Relaxed surfaces of CaAl2O4 (Pnma)

Miller indices refer to the conventional cell with roughly a = 8.9 Å, b = 2.9 Å, c = 10.3 Å. A slab's termination, or an adsorbate's site, needn't be the most stable one. Unless it was free, the lattice is the bulk crystal's, which may come from another functional.

A (100) slab (8 Al, 4 Ca and 16 O atoms), relaxed in r2SCAN:
28
Lattice="2.8667 0 0 0 10.3144 0 0 0 23.7863" pbc="T T F"
Ca 2.15 3.45 7.702
O 0.717 1.779 8.014
O 0.717 5.174 8.217
O 2.15 9.588 8.886
Al 2.15 6.227 9.016
Al 2.15 1.072 9.091
O 0.717 7.312 9.428
Al 0.717 9.136 9.911
O 2.15 2.995 9.981
O 0.717 0.725 10.375
Al 0.717 4.001 10.644
O 2.15 5.311 10.617
O 2.15 8.666 11.395
Ca 0.717 6.761 11.827
Ca 2.15 1.603 11.96
O 0.717 3.508 12.392
Al 2.15 9.158 13.143
O 0.717 0.154 13.169
O 2.15 5.882 13.411
O 0.717 8.152 13.805
Al 2.15 3.979 13.875
O 2.15 2.154 14.358
Al 0.717 6.229 14.695
Al 0.717 1.07 14.77
O 0.717 4.431 14.901
O 2.15 0.017 15.569
O 2.15 6.936 15.773
Ca 0.717 8.607 16.085

A (100) slab with F added as an adsorbate (16 Al, 8 Ca, 1 F and 32 O atoms, net moment 1 μB), relaxed in r2SCAN with the first 32 atoms held:
57
Lattice="5.7335 0 0 0 10.3144 0 0 0 23.7863" pbc="T T F"
Ca 2.15 3.45 6.452
Ca 5.017 3.45 6.452
O 0.717 1.779 6.764
O 3.583 1.779 6.764
O 0.717 5.174 6.967
O 3.583 5.174 6.967
O 2.15 9.588 7.636
O 5.017 9.588 7.636
Al 2.15 1.072 7.841
Al 5.017 1.072 7.841
Al 2.15 6.227 7.766
Al 5.017 6.227 7.766
O 0.717 7.312 8.178
O 3.583 7.312 8.178
O 2.15 2.995 8.731
O 5.017 2.995 8.731
Al 0.717 9.136 8.661
Al 3.583 9.136 8.661
O 0.717 0.725 9.125
O 3.583 0.725 9.125
Al 0.717 4.001 9.394
Al 3.583 4.001 9.394
O 2.15 5.311 9.367
O 5.017 5.311 9.367
O 2.15 8.666 10.145
O 5.017 8.666 10.145
Ca 0.717 6.761 10.577
Ca 3.583 6.761 10.577
Ca 2.15 1.603 10.71
Ca 5.017 1.603 10.71
O 0.717 3.508 11.142
O 3.583 3.508 11.142
O 0.696 0.154 11.883
O 3.604 0.154 11.883
Al 5.017 9.144 11.913
Al 2.15 9.163 11.975
O 2.151 5.837 12.157
O 5.016 5.857 12.166
O 0.71 8.113 12.524
O 3.591 8.113 12.524
Al 2.149 3.957 12.586
Al 5.018 3.972 12.574
O 2.15 2.166 13.126
O 5.016 2.173 13.102
Al 0.71 1.018 13.503
Al 3.59 1.017 13.502
Al 0.705 6.358 13.476
Al 3.595 6.361 13.475
O 0.718 4.478 13.61
O 3.581 4.479 13.608
O 2.15 10.23 14.1
O 5.017 0.014 14.295
O 2.15 6.949 14.475
O 5.017 6.96 14.535
Ca 0.747 8.648 15.139
Ca 3.552 8.649 15.141
F 2.149 8.926 16.736

A (100) slab with F added as an adsorbate (16 Al, 8 Ca, 1 F and 32 O atoms, net moment 1 μB), relaxed in r2SCAN with the first 32 atoms held:
57
Lattice="5.7335 0 0 0 10.3144 0 0 0 23.7863" pbc="T T F"
Ca 2.15 3.45 6.452
Ca 5.017 3.45 6.452
O 0.717 1.779 6.764
O 3.583 1.779 6.764
O 0.717 5.174 6.967
O 3.583 5.174 6.967
O 2.15 9.588 7.636
O 5.017 9.588 7.636
Al 2.15 1.072 7.841
Al 5.017 1.072 7.841
Al 2.15 6.227 7.766
Al 5.017 6.227 7.766
O 0.717 7.312 8.178
O 3.583 7.312 8.178
O 2.15 2.995 8.731
O 5.017 2.995 8.731
Al 0.717 9.136 8.661
Al 3.583 9.136 8.661
O 0.717 0.725 9.125
O 3.583 0.725 9.125
Al 0.717 4.001 9.394
Al 3.583 4.001 9.394
O 2.15 5.311 9.367
O 5.017 5.311 9.367
O 2.15 8.666 10.145
O 5.017 8.666 10.145
Ca 0.717 6.761 10.577
Ca 3.583 6.761 10.577
Ca 2.15 1.603 10.71
Ca 5.017 1.603 10.71
O 0.717 3.508 11.142
O 3.583 3.508 11.142
O 0.684 0.155 11.896
O 3.592 0.155 11.882
Al 5.016 9.143 11.907
Al 2.141 9.164 11.967
O 2.208 5.802 12.18
O 4.99 5.871 12.17
O 0.711 8.1 12.518
O 3.585 8.127 12.523
Al 2.031 3.937 12.591
Al 5.002 3.99 12.552
O 2.127 2.167 13.127
O 4.98 2.185 13.1
Al 0.687 1.029 13.514
Al 3.571 1.014 13.499
Al 0.688 6.3 13.52
Al 3.589 6.46 13.464
O 0.653 4.459 13.64
O 3.502 4.521 13.577
O 2.14 10.242 14.117
O 4.997 0.024 14.304
O 2.14 6.961 14.487
O 4.996 6.971 14.549
Ca 0.728 8.651 15.095
Ca 3.526 8.67 15.221
F 2.068 8.94 16.755

A (100) slab (16 Al, 8 Ca and 32 O atoms), relaxed in r2SCAN with the first 32 atoms held:
56
Lattice="5.7335 0 0 0 10.3144 0 0 0 23.7863" pbc="T T F"
Ca 2.15 3.45 6.452
Ca 5.017 3.45 6.452
O 0.717 1.779 6.764
O 3.583 1.779 6.764
O 0.717 5.174 6.967
O 3.583 5.174 6.967
O 2.15 9.588 7.636
O 5.017 9.588 7.636
Al 2.15 1.072 7.841
Al 5.017 1.072 7.841
Al 2.15 6.227 7.766
Al 5.017 6.227 7.766
O 0.717 7.312 8.178
O 3.583 7.312 8.178
O 2.15 2.995 8.731
O 5.017 2.995 8.731
Al 0.717 9.136 8.661
Al 3.583 9.136 8.661
O 0.717 0.725 9.125
O 3.583 0.725 9.125
Al 0.717 4.001 9.394
Al 3.583 4.001 9.394
O 2.15 5.311 9.367
O 5.017 5.311 9.367
O 2.15 8.666 10.145
O 5.017 8.666 10.145
Ca 0.717 6.761 10.577
Ca 3.583 6.761 10.577
Ca 2.15 1.603 10.71
Ca 5.017 1.603 10.71
O 0.717 3.508 11.142
O 3.583 3.508 11.142
O 0.718 0.156 11.919
O 3.584 0.157 11.919
Al 2.151 9.159 11.892
Al 5.017 9.159 11.892
O 2.152 5.883 12.161
O 5.019 5.884 12.161
Al 2.152 3.979 12.625
Al 5.019 3.978 12.625
O 0.718 8.153 12.554
O 3.585 8.155 12.554
O 2.151 2.156 13.109
O 5.019 2.155 13.11
Al 0.719 6.231 13.445
Al 3.585 6.23 13.447
Al 0.718 1.072 13.518
Al 3.585 1.071 13.522
O 0.719 4.431 13.651
O 3.586 4.431 13.651
O 2.151 0.018 14.32
O 5.018 0.019 14.321
O 2.152 6.938 14.523
O 5.018 6.938 14.523
Ca 0.718 8.612 14.832
Ca 3.584 8.61 14.838

A (100) slab (16 Al, 8 Ca and 32 O atoms), relaxed in HSE06+D4 with the first 32 atoms held:
56
Lattice="5.7335 0 0 0 10.3144 0 0 0 23.7863" pbc="T T F"
Ca 2.15 3.45 6.452
Ca 5.017 3.45 6.452
O 0.717 1.779 6.764
O 3.583 1.779 6.764
O 0.717 5.174 6.967
O 3.583 5.174 6.967
O 2.15 9.588 7.636
O 5.017 9.588 7.636
Al 2.15 1.072 7.841
Al 5.017 1.072 7.841
Al 2.15 6.227 7.766
Al 5.017 6.227 7.766
O 0.717 7.312 8.178
O 3.583 7.312 8.178
O 2.15 2.995 8.731
O 5.017 2.995 8.731
Al 0.717 9.136 8.661
Al 3.583 9.136 8.661
O 0.717 0.725 9.125
O 3.583 0.725 9.125
Al 0.717 4.001 9.394
Al 3.583 4.001 9.394
O 2.15 5.311 9.367
O 5.017 5.311 9.367
O 2.15 8.666 10.145
O 5.017 8.666 10.145
Ca 0.717 6.761 10.577
Ca 3.583 6.761 10.577
Ca 2.15 1.603 10.71
Ca 5.017 1.603 10.71
O 0.717 3.508 11.142
O 3.583 3.508 11.142
O 0.717 0.154 11.897
O 3.583 0.154 11.897
Al 2.15 9.16 11.877
Al 5.017 9.16 11.877
O 2.15 5.88 12.144
O 5.017 5.88 12.144
O 0.717 8.155 12.531
O 3.583 8.155 12.531
Al 2.15 3.977 12.603
Al 5.017 3.977 12.603
O 2.15 2.149 13.088
O 5.017 2.149 13.088
Al 0.717 6.22 13.424
Al 3.583 6.22 13.424
Al 0.717 1.065 13.489
Al 3.583 1.065 13.489
O 0.717 4.427 13.627
O 3.583 4.427 13.627
O 2.15 0.008 14.28
O 5.017 0.008 14.28
O 2.15 6.935 14.494
O 5.017 6.935 14.494
Ca 0.717 8.603 14.785
Ca 3.583 8.603 14.785

A (100) slab with F added as an adsorbate (16 Al, 8 Ca, 1 F and 32 O atoms, net moment 1 μB), relaxed in HSE06+D4 with the first 32 atoms held:
57
Lattice="5.7335 0 0 0 10.3144 0 0 0 23.7863" pbc="T T F"
Ca 2.15 3.45 6.452
Ca 5.017 3.45 6.452
O 0.717 1.779 6.764
O 3.583 1.779 6.764
O 0.717 5.174 6.967
O 3.583 5.174 6.967
O 2.15 9.588 7.636
O 5.017 9.588 7.636
Al 2.15 1.072 7.841
Al 5.017 1.072 7.841
Al 2.15 6.227 7.766
Al 5.017 6.227 7.766
O 0.717 7.312 8.178
O 3.583 7.312 8.178
O 2.15 2.995 8.731
O 5.017 2.995 8.731
Al 0.717 9.136 8.661
Al 3.583 9.136 8.661
O 0.717 0.725 9.125
O 3.583 0.725 9.125
Al 0.717 4.001 9.394
Al 3.583 4.001 9.394
O 2.15 5.311 9.367
O 5.017 5.311 9.367
O 2.15 8.666 10.145
O 5.017 8.666 10.145
Ca 0.717 6.761 10.577
Ca 3.583 6.761 10.577
Ca 2.15 1.603 10.71
Ca 5.017 1.603 10.71
O 0.717 3.508 11.142
O 3.583 3.508 11.142
O 0.68 0.156 11.87
O 3.591 0.153 11.856
Al 5.015 9.145 11.893
Al 2.137 9.167 11.951
O 4.994 5.873 12.15
O 2.225 5.782 12.169
Al 4.999 3.997 12.52
O 0.709 8.104 12.5
O 3.581 8.131 12.505
Al 2.014 3.931 12.573
O 2.124 2.163 13.102
O 4.975 2.185 13.077
Al 3.585 6.466 13.435
Al 0.681 1.026 13.477
Al 3.568 1.01 13.462
Al 0.679 6.289 13.497
O 0.643 4.454 13.619
O 3.487 4.525 13.565
O 2.136 10.238 14.068
O 4.993 0.017 14.259
O 2.133 6.957 14.452
O 4.989 6.972 14.52
Ca 0.724 8.647 15.034
Ca 3.52 8.672 15.17
F 2.059 8.951 16.698
